Relaxed structures from a DFT study of the C54 TiSi2(001) / C11b WSi2(110) junction

They can include metastable forms and reference structures, such as a clean host or a free molecule. Learned potentials proposed many of the starting structures, and made any amorphous part.

The stack (20 Si, 5 Ti and 5 W atoms), relaxed in r2SCAN under constraints:
30
Lattice="4.6361 0 0 2.2937 4.0289 0 0 0 34" pbc="T T F"
Si 3.443 0.654 6.5
Ti 1.147 2.014 6.5
Si 3.487 3.375 6.5
Ti 0 0 8.644
Si 2.34 1.36 8.644
Si 4.59 2.668 8.644
Ti 2.318 0 10.796
Si 4.664 1.364 10.802
Si 2.265 2.665 10.802
Si 1.112 0.655 12.935
Ti 3.465 2.014 12.944
Si 5.818 3.373 12.935
Si 3.4 0.651 15.084
Ti 1.147 2.014 15.091
Si 3.53 3.377 15.084
W 0 0 17.237
Si 2.326 1.303 17.236
Si 4.604 2.726 17.236
Si 1.142 0.663 19.461
W 3.465 2.014 19.452
Si 5.788 3.365 19.461
W 0 0 21.706
Si 2.328 1.354 21.716
Si 4.602 2.675 21.716
Si 1.138 0.662 23.958
W 3.465 2.015 23.958
Si 5.792 3.368 23.958
W 0 0 26.209
Si 2.327 1.353 26.209
Si 4.602 2.676 26.209

The stack (20 Si, 5 Ti and 5 W atoms), relaxed in r2SCAN under constraints:
30
Lattice="4.6361 0 0 2.2937 4.0289 0 0 0 34" pbc="T T F"
Si 3.443 0.654 6.5
Ti 1.147 2.014 6.5
Si 3.487 3.375 6.5
Ti 0 0 8.644
Si 2.34 1.36 8.644
Si 4.59 2.668 8.644
Ti 2.318 0 10.817
Si 4.671 1.347 10.821
Si 2.259 2.681 10.821
Si 1.148 0.713 12.983
Ti 3.465 2.014 12.993
Si 5.781 3.316 12.983
Si 2.24 1.377 15.149
Si 4.69 2.653 15.149
Ti 0 0 15.194
W 2.319 0.001 17.329
Si 4.589 1.378 17.332
Si 2.342 2.652 17.332
W 5.783 2.015 19.549
Si 3.462 0.663 19.554
Si 3.467 3.367 19.554
W 2.318 0 21.802
Si 4.646 1.355 21.811
Si 2.284 2.675 21.811
Si 3.455 0.661 24.053
W 1.147 2.014 24.053
Si 3.474 3.368 24.053
W 2.318 0 26.305
Si 4.645 1.353 26.305
Si 2.284 2.676 26.305

The stack (20 Si, 5 Ti and 5 W atoms), relaxed in r2SCAN under constraints:
30
Lattice="4.6361 0 0 2.2937 4.0289 0 0 0 34" pbc="T T F"
Si 3.443 0.654 6.5
Ti 1.147 2.014 6.5
Si 3.487 3.375 6.5
Ti 0 0 8.644
Si 2.34 1.36 8.644
Si 4.59 2.668 8.644
Si 4.672 1.343 10.82
Si 2.258 2.682 10.82
Ti 4.612 4.027 10.823
Si 1.125 0.719 12.972
Ti 3.464 2.009 12.978
Si 5.803 3.299 12.972
Si 2.324 1.251 15.133
Si 4.606 2.761 15.133
Ti 2.294 4.02 15.169
Si 3.467 0.719 17.296
W 1.147 2.005 17.294
Si 3.464 3.293 17.295
Si 4.644 1.341 19.518
Si 2.289 2.672 19.517
W 4.614 4.021 19.509
Si 3.458 0.656 21.772
W 1.151 2.009 21.763
Si 3.479 3.362 21.773
Si 4.651 1.35 24.014
Si 2.29 2.673 24.014
W 4.618 4.026 24.014
Si 3.461 0.659 26.266
W 1.153 2.012 26.266
Si 3.48 3.365 26.266

The stack (20 Si, 5 Ti and 5 W atoms), relaxed in r2SCAN under constraints:
30
Lattice="4.6361 0 0 2.2937 4.0289 0 0 0 34" pbc="T T F"
Si 3.443 0.654 6.5
Ti 1.147 2.014 6.5
Si 3.487 3.375 6.5
Ti 0 0 8.644
Si 2.34 1.36 8.644
Si 4.59 2.668 8.644
Ti 2.32 0.001 10.794
Si 4.666 1.364 10.807
Si 2.267 2.665 10.807
Si 1.135 0.642 12.947
Si 5.8 3.392 12.948
Ti 3.468 2.017 12.965
Si 3.527 0.615 15.117
Ti 1.148 2.017 15.088
Si 3.406 3.418 15.117
W 2.318 0.003 17.336
Si 4.633 1.355 17.325
Si 2.298 2.68 17.325
Si 3.465 0.666 19.581
W 1.149 2.015 19.593
Si 3.468 3.364 19.581
Si 4.646 1.349 21.838
Si 2.29 2.674 21.838
W 4.615 4.026 21.835
Si 3.461 0.656 24.082
W 1.152 2.009 24.082
Si 3.479 3.362 24.082
Si 4.65 1.348 26.334
Si 2.289 2.67 26.334
W 4.617 4.023 26.334

The stack (20 Si, 5 Ti and 5 W atoms), relaxed in r2SCAN under constraints:
30
Lattice="4.6361 0 0 2.2937 4.0289 0 0 0 34" pbc="T T F"
Si 3.443 0.654 6.5
Ti 1.147 2.014 6.5
Si 3.487 3.375 6.5
Ti 0 0 8.644
Si 2.34 1.36 8.644
Si 4.59 2.668 8.644
Ti 2.318 0 10.796
Si 4.662 1.367 10.8
Si 2.268 2.662 10.8
Si 1.106 0.657 12.928
Ti 3.465 2.014 12.949
Si 5.823 3.372 12.928
Si 3.399 0.639 15.074
Ti 1.147 2.014 15.1
Si 3.53 3.389 15.074
W 0 0 17.234
Si 2.353 1.362 17.222
Si 4.577 2.666 17.222
W 2.318 0 19.403
Si 4.592 1.365 19.41
Si 2.338 2.663 19.41
Si 3.452 0.661 21.638
W 1.147 2.014 21.605
Si 3.478 3.368 21.638
W 2.318 0 23.875
Si 4.645 1.353 23.875
Si 2.285 2.676 23.875
Si 3.456 0.661 26.127
W 1.147 2.014 26.127
Si 3.474 3.367 26.127

One of the parted halves (10 Si and 5 Ti atoms), relaxed in r2SCAN with the first 6 atoms held:
15
Lattice="4.6361 0 0 2.2937 4.0289 0 0 0 34" pbc="T T F"
Si 3.443 0.654 6.5
Ti 1.147 2.014 6.5
Si 3.487 3.375 6.5
Ti 0 0 8.644
Si 2.34 1.36 8.644
Si 4.59 2.668 8.644
Si 4.665 1.365 10.799
Si 2.262 2.663 10.798
Ti 4.611 4.028 10.799
Si 1.114 0.642 12.953
Ti 3.463 2.013 12.951
Si 5.812 3.382 12.953
Si 3.446 0.649 15.105
Ti 5.779 2.012 15.139
Si 3.477 3.374 15.105

One of the parted halves (10 Si and 5 W atoms), relaxed in r2SCAN with the first 6 atoms held:
15
Lattice="4.6361 0 0 2.2937 4.0289 0 0 0 34" pbc="T T F"
Si 3.455 0.661 24.053
W 1.147 2.014 24.053
Si 3.474 3.368 24.053
W 2.318 0 26.305
Si 4.645 1.353 26.305
Si 2.284 2.676 26.305
Si 4.687 1.378 17.271
Si 2.242 2.652 17.27
W 2.317 0.001 17.432
Si 3.461 0.665 19.53
Si 3.469 3.365 19.53
W 1.147 2.015 19.587
W 2.318 0 21.815
Si 4.636 1.348 21.801
Si 2.294 2.681 21.801
